Relaxed structures: amorphous SiO2/HfO2 with an oxide layer of 75% Sr and 25% Yb

Each slab has the added oxide between SiO2 below and HfO2 above. Learned potentials melted, quenched and relaxed it. DFT then relaxed only its middle, for up to 12 steps.

A slab (Hf24O105Si24Sr6Yb2), relaxed in r2SCAN:
161
Lattice="10.5 0 0 0 10.5 0 0 0 29" pbc="T T F"
O 6.974 1.133 5.19
O 1.548 0.157 5.414
O 4.211 0.313 5.37
O 9.504 0.503 5.38
O 8.792 3.213 5.38
Si 8.408 1.641 5.778
O 10.424 8.464 5.907
Si 5.689 0.572 6.04
O 9.564 5.928 6.028
Si 2.854 0.858 6.086
Si 0.152 10.073 6.073
O 3.076 2.492 6.161
Si 8.686 4.574 6.325
O 7.142 5.053 6.306
O 6.045 9.573 6.535
Si 9.586 7.378 6.805
O 4.683 4.481 6.923
O 8.088 7.968 6.904
O 5.433 1.809 7.077
Si 4.251 2.934 7.223
O 8.391 1.663 7.413
Si 5.97 5.375 7.37
O 5.741 6.997 7.449
Si 6.633 8.383 7.447
O 2.651 0.529 7.696
O 0.215 10.229 7.709
O 0.504 2.255 7.751
O 9.149 4.119 7.819
Si 9.465 2.589 8.215
Si 1.196 0.878 8.33
O 10.138 7.206 8.338
O 3.826 2.789 8.762
O 6.43 4.784 8.806
O 6.766 9.087 8.89
O 1.691 1.313 9.82
O 9.466 2.184 9.774
Si 0.341 7.25 9.788
Si 2.845 2.48 10.048
O 1.78 8.05 9.98
O 0.643 5.691 10.059
O 4.591 8.109 10.132
O 7.958 5.999 10.341
Si 6.007 8.924 10.286
Si 6.791 4.837 10.405
O 5.661 10.431 10.739
O 7.539 3.437 10.829
O 2.114 3.728 10.806
O 9.713 7.883 10.823
Si 3.138 8.203 10.904
O 3.892 1.869 11.12
Si 8.973 2.8 11.192
Si 0.921 4.729 11.319
Si 8.314 7.179 11.364
O 7.039 8.253 11.36
O 5.689 5.075 11.529
O 3.2 9.754 11.497
Si 4.4 0.404 11.616
O 10.038 3.942 11.706
O 3.229 7.064 12.068
O 8.947 1.688 12.362
O 1.131 5.685 12.603
O 8.44 6.718 12.879
O 4.687 0.589 13.148
Sr 5.135 3.087 13.209
Si 2.007 6.941 13.24
O 1.36 8.399 13.164
Sr 9.81 9.698 13.276
Sr 5.654 6.635 13.53
O 1.105 0.744 13.799
O 7.546 3.334 13.842
Yb 2.852 10.041 13.933
Si 8.528 2.034 13.999
Yb 8.902 5.047 14.184
O 4.198 8.318 14.427
O 7.998 0.616 14.51
O 1.965 3.872 14.622
O 2.394 6.518 14.742
O 9.805 2.651 14.843
O 4.935 4.668 14.935
O 3.279 1.331 15.246
Hf 1.362 2.173 15.176
O 7.495 6.05 15.419
O 9.633 8.815 15.526
O 10.241 5.409 15.631
O 2.127 9.46 15.929
Hf 1.503 5.173 16.149
Hf 3.456 8.007 16.226
Sr 7.496 9.714 16.41
Si 4.72 4.546 16.506
O 4.85 9.538 16.625
Hf 4.387 0.929 16.82
Hf 0.407 8.981 16.868
O 3.675 5.798 16.959
Si 7.331 5.963 17.014
O 1.505 2.963 17.136
O 4.24 3.122 17.147
O 1.554 7.186 17.07
O 6.134 4.855 17.32
O 6.293 1.199 17.534
O 6.747 7.389 17.586
O 10.068 0.251 17.733
O 8.569 5.409 17.937
O 3.123 0.751 18.331
Sr 9.862 2.978 18.337
O 0.813 5.194 18.341
O 3.245 8.289 18.429
O 9.829 8.279 18.49
Hf 2.723 2.737 18.928
Hf 2.611 6.337 18.872
O 7.66 9.674 19.14
Hf 9.867 6.482 19.191
O 3.352 4.569 19.29
Hf 6.418 0.854 19.449
Hf 6.362 8.114 19.447
Hf 9.697 10.186 19.574
Sr 5.709 4.539 19.708
Hf 3.029 9.719 19.718
O 5.139 9.789 19.722
O 1.107 9.852 19.846
O 8.306 1.542 19.916
O 1.162 2.128 19.912
O 4.784 2.062 19.929
O 4.794 6.891 19.947
O 1.16 7.012 20.042
O 8.022 6.975 20.02
O 6.442 3.25 21.587
O 2.93 3.252 21.585
O 9.938 3.252 21.588
O 2.934 8.499 21.58
O 6.442 8.499 21.581
O 9.937 8.5 21.581
O 2.933 0.723 21.779
O 6.438 0.722 21.777
O 9.935 0.723 21.782
O 2.937 5.972 21.78
O 6.435 5.97 21.776
O 9.934 5.971 21.78
Hf 1.184 1.839 22.071
Hf 4.685 1.836 22.064
Hf 8.187 1.84 22.069
Hf 1.184 7.086 22.062
Hf 4.686 7.086 22.065
Hf 8.185 7.088 22.062
Hf 2.934 4.5 23.171
Hf 6.435 4.502 23.171
Hf 9.934 4.501 23.173
Hf 2.934 9.747 23.166
Hf 9.935 9.748 23.168
Hf 6.437 9.751 23.166
O 1.187 3.204 23.547
O 4.682 3.205 23.535
O 8.19 3.206 23.546
O 1.187 8.451 23.537
O 4.686 8.454 23.535
O 8.188 8.454 23.538
O 1.184 0.394 23.597
O 4.686 0.395 23.589
O 8.185 0.397 23.596
O 1.184 5.647 23.594
O 4.686 5.648 23.597
O 8.181 5.649 23.594

A slab (Hf24O105Si24Sr6Yb2), relaxed in r2SCAN:
161
Lattice="10.5 0 0 0 10.5 0 0 0 29" pbc="T T F"
O 3.003 5.303 5.197
O 2.218 7.992 5.231
O 0.328 6.162 5.431
O 0.389 10.054 5.468
Si 1.937 6.441 5.736
O 3.007 0.001 5.76
O 3.948 2.685 5.751
O 8.006 0.011 5.889
Si 4.059 4.326 6.043
O 5.602 4.932 5.978
O 9.13 8.247 5.957
Si 1.809 9.397 5.993
O 8.254 5.712 6.195
Si 9.542 6.713 6.309
Si 9.46 9.825 6.252
Si 3.913 1.186 6.47
O 5.473 0.71 6.626
Si 6.841 5.403 6.975
Si 6.946 0.243 7.132
O 2.064 6.485 7.361
O 3.537 4.511 7.524
O 1.465 8.93 7.556
O 9.767 10.467 7.742
O 6.519 6.773 7.798
O 10.076 6.903 7.835
O 3.166 1.264 7.915
O 7.048 4.171 8.03
O 6.835 9.361 8.002
O 7.665 1.368 8.083
Si 1.074 7.456 8.196
Si 9.141 1.09 8.758
Si 6.793 7.977 8.857
O 10.055 2.446 8.993
Si 3.22 4.413 9.087
O 2.083 3.233 9.231
Si 3.027 0.705 9.408
O 3.686 9.713 9.379
Si 6.308 3.854 9.5
O 4.724 4.122 9.612
O 8.139 7.699 9.734
O 1.156 7.578 9.776
Si 0.624 3.27 9.932
O 2.623 5.643 9.905
O 5.563 7.963 9.887
O 6.476 2.318 10.041
O 8.911 0.47 10.242
O 1.642 0.571 10.255
O 3.941 1.645 10.336
O 0.283 4.817 10.26
Si 4.658 9.117 10.501
O 6.89 4.813 10.689
Si 1.142 6.208 10.678
Si 5.404 1.533 10.983
O 5.561 10.357 11.122
Si 8.694 7.495 11.273
O 0.772 2.659 11.459
O 10.09 6.701 11.508
O 3.832 8.425 11.717
Si 8.974 0.043 11.808
Si 1.316 1.128 11.779
O 8.821 8.951 11.944
Si 6.438 5.58 12.041
O 2.066 6.367 12.126
O 7.409 6.869 12.116
O 4.857 5.997 12.153
O 10.497 0.354 12.361
O 5.359 2.162 12.433
Si 3.566 6.968 12.463
O 7.981 0.773 12.82
O 2.37 1.059 12.97
O 6.777 4.692 13.4
Sr 0.453 4.819 13.472
Sr 4.328 10.293 13.641
Yb 6.876 2.196 13.838
O 8.902 3.356 14
O 3.604 7.407 14.011
O 8.848 6.068 14.449
Si 8.087 4.667 14.478
Sr 0.07 1.278 14.822
O 5.428 1.385 14.991
Sr 3.606 2.957 14.986
O 1.236 3.265 15.109
O 1.107 6.503 15.267
Sr 6.059 7.306 15.369
O 4.59 5.046 15.69
Yb 9.791 7.616 15.651
O 8.077 8.946 15.723
O 1.05 9.177 15.711
Hf 2.56 7.778 15.769
O 4.248 9.123 15.785
O 7.469 4.31 15.916
Sr 1.075 4.674 17.092
O 9.784 0.658 17.393
O 9.407 6.011 17.389
O 2.927 6.371 17.355
O 2.625 0.721 17.458
O 6.149 8.705 17.494
Hf 7.954 9.703 17.548
O 6.365 0.65 17.553
Hf 4.503 4.976 17.596
O 6.263 6.193 17.578
O 9.825 8.582 17.579
O 2.679 8.753 17.645
Hf 4.511 9.94 17.635
O 3.257 3.437 17.796
Hf 0.969 9.823 17.829
Hf 7.75 4.806 17.851
O 5.956 3.705 18.346
O 8.336 3.048 18.595
O 0.825 3.006 18.818
Hf 2.596 1.998 18.978
Hf 9.795 1.81 19.095
Hf 6.422 1.908 19.056
Hf 9.765 7.195 19.102
Hf 6.158 7.477 19.144
Hf 2.687 7.354 19.159
O 7.98 8.417 19.18
O 4.46 8.644 19.297
O 4.514 1.032 19.403
O 0.95 8.478 19.369
O 1.003 0.587 19.547
O 1.007 5.993 19.509
O 4.446 6.025 19.534
O 8.033 0.667 19.582
O 7.999 5.886 19.593
O 2.746 1.872 21.212
O 6.243 1.873 21.208
O 9.744 1.874 21.209
O 2.747 7.12 21.195
O 6.25 7.123 21.194
O 9.753 7.12 21.192
O 2.75 4.59 21.395
O 6.248 4.593 21.387
O 9.748 4.592 21.392
O 2.748 9.845 21.399
O 6.247 9.847 21.403
O 9.749 9.846 21.396
Hf 0.998 0.461 21.691
Hf 4.497 0.462 21.695
Hf 7.999 0.462 21.692
Hf 1 5.707 21.675
Hf 4.498 5.709 21.674
Hf 7.999 5.711 21.673
Hf 2.748 3.125 22.793
Hf 6.247 3.128 22.788
Hf 9.746 3.126 22.791
Hf 2.748 8.368 22.783
Hf 6.249 8.371 22.784
Hf 9.75 8.369 22.78
O 4.502 7.077 23.146
O 8.001 7.078 23.146
O 0.994 1.827 23.165
O 4.499 1.83 23.168
O 7.996 1.832 23.164
O 0.998 4.27 23.209
O 4.499 4.274 23.209
O 7.995 4.276 23.207
O 0.998 7.071 23.151
O 0.998 9.514 23.212
O 4.495 9.517 23.218
O 8.001 9.518 23.213

A slab (Hf24O105Si24Sr6Yb2), relaxed in r2SCAN:
161
Lattice="10.5 0 0 0 10.5 0 0 0 29" pbc="T T F"
O 5.545 3.432 5.323
O 0.218 3.483 5.318
O 7.656 1.917 5.392
O 2.867 2.865 5.357
O 0.972 0.906 5.455
O 0.403 8.743 5.512
O 8.999 10.304 5.512
O 10.279 6.094 5.629
O 8.203 4.44 5.728
Si 1.363 2.436 5.845
Si 7.058 3.302 5.94
O 2.228 7.192 6.041
Si 0.024 10.211 6.033
Si 9.795 4.607 6.079
Si 4.264 2.882 6.203
Si 7.805 0.562 6.257
Si 0.621 7.326 6.252
O 6.435 10.212 6.253
O 4.045 9.175 6.502
O 4.459 1.349 6.731
Si 5.028 10.358 7.035
Si 3.308 7.849 7.05
O 4.31 6.599 7.34
O 1.403 2.57 7.467
O 6.815 3.069 7.511
O 4.238 3.925 7.46
O 10.083 4.404 7.69
O 0.079 10.281 7.671
O 8.265 0.832 7.802
O 0.199 7.421 7.837
O 2.075 5.135 7.872
Si 3.682 5.298 8.094
Si 1.043 3.939 8.267
O 2.537 8.238 8.439
O 5.268 10.115 8.614
Si 9.358 0.05 8.723
Si 7.058 3.229 9.103
Si 1.081 7.953 9.099
O 8.772 9.115 9.078
O 8.616 3.242 9.545
O 6.51 4.659 9.586
O 3.869 5.599 9.658
O 0.724 3.467 9.829
O 9.905 1.026 9.881
O 6.298 2.091 9.935
O 7.794 6.821 9.887
Si 5.315 9.551 10.139
O 0.816 9.217 10.155
Si 9.858 2.586 10.29
O 4.36 8.267 10.298
Si 8.102 8.333 10.312
O 0.672 6.908 10.352
Si 6.98 5.695 10.732
O 6.778 9.134 10.651
Si 4.215 6.711 10.83
O 5.027 0.304 11.135
O 5.673 6.326 11.41
Si 0.263 8.223 11.388
Si 6.077 1.579 11.479
O 9.154 8.351 11.533
O 9.83 2.668 11.907
O 7.907 5.101 11.895
O 3.073 6.616 11.897
O 7.585 1.246 12.053
Sr 1.044 5.05 12.132
Sr 3.114 1.291 12.495
O 5.22 2.468 12.464
O 0.863 8.198 12.828
Si 8.704 1.988 13.005
O 2.409 3.396 13.499
Si 8.202 4.899 13.511
O 3.592 9.836 13.562
O 7.945 3.267 13.714
Yb 2.843 7.849 13.679
O 9.725 5.295 13.766
O 9.491 1.2 14.127
O 1.99 5.87 14.22
O 4.82 7.787 14.448
O 7.155 5.594 14.506
Si 2.855 4.56 14.585
O 4.421 4.932 14.803
O 6.163 0.463 14.999
Sr 5.568 2.771 14.964
Hf 4.735 9.734 15.223
Sr 0.884 2.099 15.416
Sr 0.189 6.863 15.402
Hf 5.701 6.498 15.602
O 3.348 0.87 15.681
O 2.301 8.168 15.802
O 2.316 3.923 15.976
O 6.572 8.273 16.239
Sr 8.076 0.605 16.456
O 6.913 2.76 17.154
O 9.605 2.853 17.213
O 9.511 9.182 17.217
O 6.83 5.79 17.305
O 4.355 6.378 17.274
O 9.464 5.917 17.386
O 4.321 9.49 17.352
Hf 3.157 0.797 17.631
O 4.27 2.643 17.608
O 1.783 5.983 17.564
Yb 8.075 7.634 17.627
Hf 2.784 7.837 17.678
Hf 8.104 4.248 17.77
O 1.709 2.201 17.907
Hf 2.738 4.16 17.931
O 1.749 9.944 18.021
O 6.65 0.531 18.656
Hf 5.759 2.381 18.887
Hf 0.036 9.407 18.917
Hf 0.044 2.592 18.968
Hf 0.268 6.042 18.986
Hf 5.483 6.02 18.975
O 1.303 7.781 19.106
O 6.602 7.794 19.126
Hf 5.488 9.453 19.054
O 6.652 4.213 19.244
O 1.276 4.247 19.286
O 4.197 0.732 19.442
O 9.723 0.772 19.381
O 9.288 4.233 19.446
O 4.064 4.533 19.419
O 4.079 7.791 19.447
O 9.351 7.715 19.467
O 0.05 2.527 21.09
O 5.299 2.526 21.088
O 0.052 6.028 21.091
O 5.302 6.028 21.09
O 0.051 9.526 21.089
O 5.302 9.526 21.09
O 2.773 2.525 21.284
O 8.023 2.524 21.283
O 2.772 6.023 21.285
O 8.024 6.024 21.285
O 2.773 9.522 21.285
O 8.023 9.524 21.285
Hf 3.886 0.774 21.572
Hf 9.137 0.774 21.572
Hf 3.887 4.273 21.573
Hf 9.138 4.273 21.573
Hf 3.888 7.773 21.574
Hf 9.137 7.775 21.573
Hf 1.301 2.522 22.673
Hf 6.55 2.522 22.673
Hf 1.301 6.022 22.676
Hf 6.552 6.022 22.675
Hf 1.302 9.521 22.675
Hf 6.551 9.522 22.674
O 0.005 0.776 23.047
O 5.255 0.777 23.046
O 0.005 4.276 23.047
O 5.255 4.276 23.045
O 0.004 7.778 23.049
O 5.254 7.776 23.049
O 2.446 0.772 23.096
O 7.696 0.772 23.096
O 2.447 4.272 23.099
O 7.697 4.272 23.098
O 2.446 7.77 23.098
O 7.696 7.772 23.097

A slab (Hf24O105Si24Sr6Yb2), relaxed in r2SCAN:
161
Lattice="10.5 0 0 0 10.5 0 0 0 29" pbc="T T F"
O 1.528 5.65 5.256
O 10.086 7.745 5.356
O 7.409 8.107 5.444
O 4.692 8.739 5.397
O 2.846 0.21 5.505
O 0.362 1.265 5.531
O 2.357 2.89 5.458
O 3.949 4.829 5.881
Si 0.961 7.053 5.938
O 2.122 8.178 5.876
O 8.904 10.155 5.925
Si 1.901 1.433 6.019
Si 2.369 4.428 6.011
Si 8.849 8.543 6.077
Si 3.306 9.261 6.104
O 8.444 2.309 6.157
O 6.804 4.389 6.17
Si 5.981 8.136 6.207
Si 9.491 1.085 6.377
Si 5.364 5.053 6.651
O 5.612 6.641 6.691
Si 8.04 3.655 6.98
O 9.398 4.539 7.232
O 1.598 4.3 7.467
O 0.579 6.617 7.455
O 6.166 9.104 7.515
O 1.927 1.31 7.652
O 8.875 8.168 7.651
O 3.611 9.394 7.703
O 9.86 1.13 7.964
Si 0.256 5.11 7.97
O 5.057 4.369 8.082
O 7.438 3.297 8.457
Si 4.966 9.235 8.594
Si 0.757 1.27 8.769
Si 6.194 4.054 9.188
Si 8.411 8.519 9.235
O 4.725 7.77 9.365
O 8.402 10.052 9.527
O 0.295 5.407 9.566
O 5.055 10.41 9.699
O 1.079 10.486 9.679
O 0.647 2.524 9.801
O 6.485 5.501 9.822
O 7.079 7.903 10.012
O 9.473 7.612 10.064
O 1.555 7.905 10.243
O 5.805 3.006 10.338
Si 5.813 6.941 10.269
O 3.19 3.131 10.417
Si 0.317 6.86 10.362
Si 1.544 9.441 10.863
Si 1.707 2.887 11.006
Sr 9.031 1.042 11.073
Si 4.53 2.875 11.315
O 3.09 9.73 11.321
Si 4.581 10.352 11.271
O 5.058 6.517 11.68
O 1.088 4.104 11.807
O 4.595 1.371 11.902
O 0.243 6.45 11.957
O 0.412 9.63 11.98
O 1.819 1.677 12.053
O 5.686 9.538 12.106
O 4.61 3.989 12.476
Si 1.177 5.369 12.796
Si 4.396 5.59 12.877
O 8.277 10.17 12.854
O 2.74 5.807 12.962
Si 6.899 9.382 13.216
O 10.116 1.71 13.45
O 7.224 7.817 13.428
Si 1.247 1.727 13.608
Yb 8.959 6.598 13.649
Hf 10.133 10.01 13.886
O 0.303 5.233 14.126
O 1.517 0.271 14.308
O 4.976 5.763 14.354
O 10.106 8.08 14.391
O 1.882 2.881 14.507
O 6.307 10.023 14.603
Sr 3.718 1.399 15.465
O 7.602 2.313 15.603
Sr 9.919 3.352 15.585
O 8.357 6.169 15.599
Sr 5.532 7.881 15.748
O 9.236 10.228 15.652
O 3.128 7.96 15.77
Sr 2.521 5.513 15.883
Sr 6.382 4.328 15.988
Hf 7.364 0.464 16.165
Yb 9.393 7.952 16.423
O 4.266 3.386 16.872
O 5.469 0.538 16.984
O 7.496 8.887 17.05
O 0.861 4.323 17.221
O 2.775 0.351 17.39
O 0.79 7.344 17.361
Hf 2.497 8.764 17.372
O 4.416 5.819 17.794
O 0.69 9.622 18.086
O 7.951 0.734 18.186
O 7.763 3.973 18.196
O 4.415 8.783 18.166
Hf 4.539 0.377 18.722
Hf 4.243 3.821 18.749
O 8.998 7.35 18.654
Hf 1.276 0.87 18.962
O 10.227 2.24 19.023
O 2.5 2.498 18.969
Hf 7.698 9.121 18.992
Hf 0.863 3.954 19.051
O 5.648 2.258 19.156
Hf 7.796 5.764 19.228
O 6.497 7.415 19.232
Hf 7.672 2.283 19.267
Hf 4.425 7.05 19.297
O 2.433 7.665 19.252
Hf 0.41 7.963 19.279
O 2.662 4.884 19.689
O 5.923 4.942 19.746
O 9.658 4.978 19.75
O 6.106 10.09 19.75
O 9.542 9.559 19.822
O 2.727 10.306 19.801
O 0.837 1.021 21.315
O 4.338 1.019 21.317
O 7.84 1.022 21.316
O 0.84 6.269 21.314
O 4.339 6.27 21.312
O 7.838 6.272 21.314
O 0.842 3.743 21.511
O 4.34 3.743 21.511
O 7.84 3.744 21.51
O 0.845 8.994 21.512
O 4.341 8.993 21.512
O 7.84 8.995 21.511
Hf 2.591 4.858 21.799
Hf 6.091 4.858 21.798
Hf 9.591 4.858 21.797
Hf 2.593 10.108 21.802
Hf 6.091 10.108 21.801
Hf 9.592 10.108 21.799
Hf 0.841 2.271 22.899
Hf 4.341 2.273 22.901
Hf 7.841 2.273 22.899
Hf 0.842 7.521 22.899
Hf 4.34 7.52 22.899
Hf 7.84 7.522 22.898
O 2.589 0.98 23.271
O 6.09 0.98 23.271
O 9.591 0.976 23.271
O 2.591 3.421 23.328
O 6.091 3.42 23.326
O 9.591 3.417 23.322
O 2.593 6.229 23.268
O 6.089 6.228 23.269
O 9.589 6.226 23.269
O 2.591 8.67 23.33
O 6.09 8.669 23.327
O 9.591 8.666 23.322

A slab (Hf24O105Si24Sr6Yb2), relaxed in r2SCAN:
161
Lattice="10.5 0 0 0 10.5 0 0 0 29" pbc="T T F"
O 2.196 9.582 5.156
O 3.457 1.497 5.295
O 4.907 9.695 5.314
O 2.229 6.995 5.441
O 3.56 4.339 5.538
O 10.252 8.343 5.671
Si 3.481 10.419 5.726
Si 1.383 8.343 5.874
O 7.583 8.795 5.926
Si 3.714 2.834 6.225
Si 2.72 5.62 6.204
O 10.402 2.577 6.436
Si 6.082 9.27 6.391
O 9.355 0.16 6.511
O 1.267 4.969 6.525
Si 9.071 9.065 6.582
O 5.261 2.635 6.745
O 6.335 0.138 7.206
Si 0.986 3.529 7.199
Si 9.438 1.567 7.291
O 2.467 2.821 7.322
O 5.471 8.047 7.254
O 7.912 2.169 7.444
O 3.37 10.364 7.366
O 3.667 6.087 7.451
O 1.453 8.596 7.48
Si 6.341 1.71 7.561
O 9.073 8.654 8.17
Si 4.519 7.212 8.263
Si 2.511 9.425 8.384
O 0.241 3.894 8.573
O 10.253 1.353 8.685
O 9.43 6.233 8.911
O 3.45 8.221 8.974
O 6.148 2.129 9.145
O 5.254 6.536 9.511
Si 9.103 7.746 9.513
O 1.927 10.338 9.548
Si 9.691 4.661 9.591
O 8.47 3.466 9.655
Si 0.788 1.091 9.935
Si 7.548 2.205 10.121
O 7.895 0.605 10.166
O 7.768 8.378 10.266
Sr 4.039 1.903 10.448
O 1.694 2.297 10.396
O 4.041 4.372 10.565
O 10.322 8.027 10.584
Si 5.079 5.544 10.816
O 10.233 4.903 11.036
Si 7.213 9.781 10.963
O 5.571 9.935 10.967
O 0.002 0.401 11.161
O 6.585 5.067 11.185
Sr 3.328 8.611 11.439
O 7.087 2.543 11.649
Sr 1.871 4.504 11.826
O 4.585 6.484 12.094
Si 10.395 7.682 12.188
Si 6.865 3.98 12.368
Si 0.536 0.017 12.646
O 8.995 6.974 12.613
O 1.342 7.092 12.581
O 7.552 9.839 12.564
O 4.506 1.564 12.744
O 2.084 10.154 12.77
O 10.265 9.104 13.09
O 5.597 3.886 13.331
O 8.089 4.544 13.258
Yb 5.657 10.39 13.34
O 10.438 1.225 13.595
O 4.592 8.543 13.571
O 3.035 3.61 13.732
Si 8.151 6.107 13.678
Si 4.99 6.942 13.674
Si 4.416 2.815 13.771
O 6.641 6.765 13.846
Sr 2.174 8.276 14.728
O 4.018 6.349 14.787
Sr 8.434 9.197 14.98
O 8.973 6.277 15.055
Si 0.233 1.386 15.177
O 4.835 2.29 15.25
O 6.415 10.383 15.298
O 0.878 10.439 15.647
O 1.427 2.34 15.718
O 9.345 1.754 16.003
Sr 2.96 4.389 16.014
O 0.959 6.885 16.637
Yb 5.507 1.008 16.758
Hf 9.504 6.044 16.952
Hf 2.05 0.924 17.127
O 8.243 7.572 17.32
O 3.727 10.193 17.274
O 3.502 2.323 17.449
O 0.102 4.251 17.641
O 8.129 4.606 17.556
Hf 9.249 2.621 17.809
O 0.728 9.518 18.003
O 0.507 1.683 18.198
O 7.005 9.959 18.198
O 7.18 2.349 18.317
O 3.507 7.721 18.419
O 3.952 4.675 18.466
Hf 1.368 7.643 18.453
O 10.167 6.55 18.917
Hf 7.398 8.128 18.982
Hf 3.741 2.694 19.326
Hf 7.168 4.421 19.3
O 6.311 6.257 19.283
Hf 3.815 9.737 19.283
O 2.444 0.842 19.364
O 5.065 0.979 19.365
O 9.076 1.131 19.504
Hf 0.5 4.803 19.547
Hf 0.392 0.143 19.556
Hf 7.127 0.734 19.645
Hf 4.087 6.196 19.577
O 2.037 6.133 19.735
O 9.071 3.852 19.928
O 1.995 3.476 20.04
O 5.512 8.748 19.996
O 8.914 8.881 19.993
O 5.544 3.507 20.071
O 1.985 8.963 20.058
O 0.286 4.916 21.617
O 3.785 4.914 21.619
O 7.288 4.916 21.618
O 0.286 10.164 21.599
O 3.783 10.163 21.599
O 7.285 10.163 21.601
O 0.288 2.393 21.808
O 3.79 2.39 21.808
O 7.289 2.392 21.809
O 0.286 7.637 21.8
O 3.788 7.638 21.802
O 7.287 7.637 21.801
Hf 2.039 3.506 22.104
Hf 5.538 3.506 22.105
Hf 9.038 3.508 22.104
Hf 2.037 8.755 22.084
Hf 5.538 8.754 22.084
Hf 9.038 8.753 22.084
Hf 0.288 0.918 23.187
Hf 3.788 0.916 23.187
Hf 7.289 0.918 23.188
Hf 0.287 6.174 23.197
Hf 3.787 6.175 23.198
Hf 7.287 6.174 23.198
O 2.039 2.068 23.623
O 5.54 2.067 23.626
O 9.038 2.066 23.626
O 2.035 4.882 23.573
O 5.537 4.883 23.572
O 9.036 4.882 23.573
O 2.036 7.324 23.617
O 5.537 7.324 23.619
O 9.037 7.323 23.619
O 2.038 10.129 23.552
O 5.536 10.129 23.551
O 9.04 10.127 23.552

A slab (Hf24O105Si24Sr6Yb2), relaxed in r2SCAN:
161
Lattice="10.5 0 0 0 10.5 0 0 0 29" pbc="T T F"
O 2.8 1.732 5.228
O 3.78 4.45 5.321
O 2.109 9.531 5.46
O 5.702 6.305 5.576
O 2.849 6.98 5.653
Si 3.501 2.99 6.01
Si 4.111 5.93 5.972
O 8.087 7.658 6.046
Si 2.239 0.499 6.158
Si 1.842 8.138 6.302
O 8.111 5.045 6.449
Si 7.133 6.383 6.448
O 0.204 7.961 6.358
O 4.866 2.257 6.5
O 0.777 1.049 6.585
O 9.102 10.183 6.563
Si 9.228 8.556 6.816
O 8.94 2.442 6.873
Si 9.775 1.052 7.173
O 2.535 3.349 7.275
O 3.264 0.193 7.44
Si 8.142 3.76 7.474
O 4.159 5.885 7.596
O 6.579 3.515 7.752
O 2.259 8.384 7.871
Si 5.511 2.351 7.974
O 6.653 6.576 7.99
O 4.837 8.443 8.004
Si 3.508 9.333 8.334
Si 5.133 6.892 8.439
O 8.918 8.432 8.406
O 6.283 1.079 8.62
O 9.939 0.973 8.792
Si 2.794 3.078 8.844
O 4.367 2.756 9.043
O 8.663 4.085 8.985
O 2.102 1.747 9.529
O 2.114 4.352 9.625
O 6.626 9.254 9.643
O 4.168 10.065 9.665
Si 8.152 8.787 9.789
Si 5.729 0.102 9.882
O 5.397 6.471 10.02
O 1.255 6.838 10.14
O 1.752 9.544 10.278
Si 9.542 0.987 10.364
Si 8.796 3.992 10.536
O 8.046 7.331 10.533
Si 1.228 5.276 10.61
O 8.819 10.045 10.613
Si 1.935 0.674 10.792
O 8.721 2.374 10.875
O 10.2 4.708 10.926
Si 6.795 6.365 10.919
O 7.494 4.831 11.143
Si 1.427 8.175 11.136
O 5.859 0.695 11.347
O 0.365 0.993 11.283
O 2.896 0.765 12.017
O 1.806 5.282 12.125
O 2.799 7.763 12.069
O 0.204 8.265 12.13
O 6.342 6.89 12.365
Sr 6.606 2.492 12.906
Si 2.69 6.372 12.973
Sr 4.464 9.824 13.027
O 4.132 5.66 13.15
Sr 9.957 6.33 13.533
Si 5.571 6.266 13.666
Sr 10.117 10.175 13.678
O 8.028 0.949 13.862
O 6.398 5.023 14.193
O 1.943 6.525 14.374
O 5.255 7.558 14.569
O 0.516 2.383 14.868
O 9.247 4.453 14.877
O 1.775 10.423 14.9
O 9.859 7.995 15.094
O 5.722 10.198 15.252
O 6.169 2.479 15.494
Si 1.622 1.358 15.613
O 3.034 2.178 15.575
Hf 7.62 0.768 15.753
Si 9.995 3.311 15.768
Sr 2.714 4.594 15.863
Yb 7.292 4.291 15.979
O 9.349 10.358 16.069
Sr 1.887 8.305 16.164
Yb 4.707 1.182 16.447
O 8.704 2.523 16.355
Hf 5.529 8.251 16.479
O 7.098 6.567 16.796
Hf 9.222 8.52 16.847
O 3.917 6.784 16.889
O 0.364 4.064 16.951
O 7.283 9.269 16.966
O 1.02 1.244 17.118
O 4.015 9.526 17.076
O 0.089 6.955 17.573
O 6.78 1.117 17.849
O 7.171 4.255 18.135
O 3.499 4.415 18.135
O 0.095 9.396 18.205
O 3.673 1.294 18.299
O 5.696 8.011 18.605
Hf 0.19 0.991 18.846
Hf 3.673 6.344 18.785
Hf 7.192 6.277 18.77
Hf 0.142 4.251 18.995
O 8.44 7.999 18.958
O 2.448 8.078 18.955
Hf 7.118 9.655 19.019
Hf 3.57 9.873 19.029
O 9.39 2.7 19.095
Hf 7.253 2.562 19.16
Hf 0.377 7.699 19.298
O 1.46 2.768 19.38
Hf 3.531 2.913 19.404
O 8.726 0.306 19.607
O 9.073 5.556 19.598
O 1.662 5.74 19.593
O 5.389 5.733 19.648
O 1.839 0.166 19.701
O 5.384 10.399 19.718
O 5.441 2.71 19.814
O 0.123 4.13 21.236
O 3.624 4.129 21.232
O 7.124 4.128 21.234
O 0.122 9.379 21.232
O 3.624 9.377 21.233
O 7.123 9.378 21.233
O 0.123 1.406 21.43
O 3.624 1.405 21.428
O 7.124 1.406 21.43
O 0.125 6.657 21.426
O 3.624 6.656 21.43
O 7.125 6.655 21.43
Hf 1.873 0.293 21.715
Hf 5.374 0.292 21.717
Hf 8.873 0.294 21.717
Hf 1.873 5.543 21.718
Hf 5.374 5.543 21.718
Hf 8.874 5.543 21.717
Hf 0.124 2.879 22.818
Hf 3.624 2.879 22.816
Hf 7.124 2.88 22.818
Hf 0.124 8.128 22.816
Hf 3.624 8.129 22.817
Hf 7.125 8.128 22.817
O 1.873 1.732 23.24
O 5.374 1.733 23.242
O 8.874 1.734 23.242
O 1.877 4.173 23.19
O 5.37 4.173 23.191
O 8.871 4.175 23.192
O 1.873 6.983 23.242
O 5.375 6.983 23.242
O 8.876 6.982 23.242
O 1.872 9.423 23.188
O 5.373 9.423 23.19
O 8.873 9.423 23.19
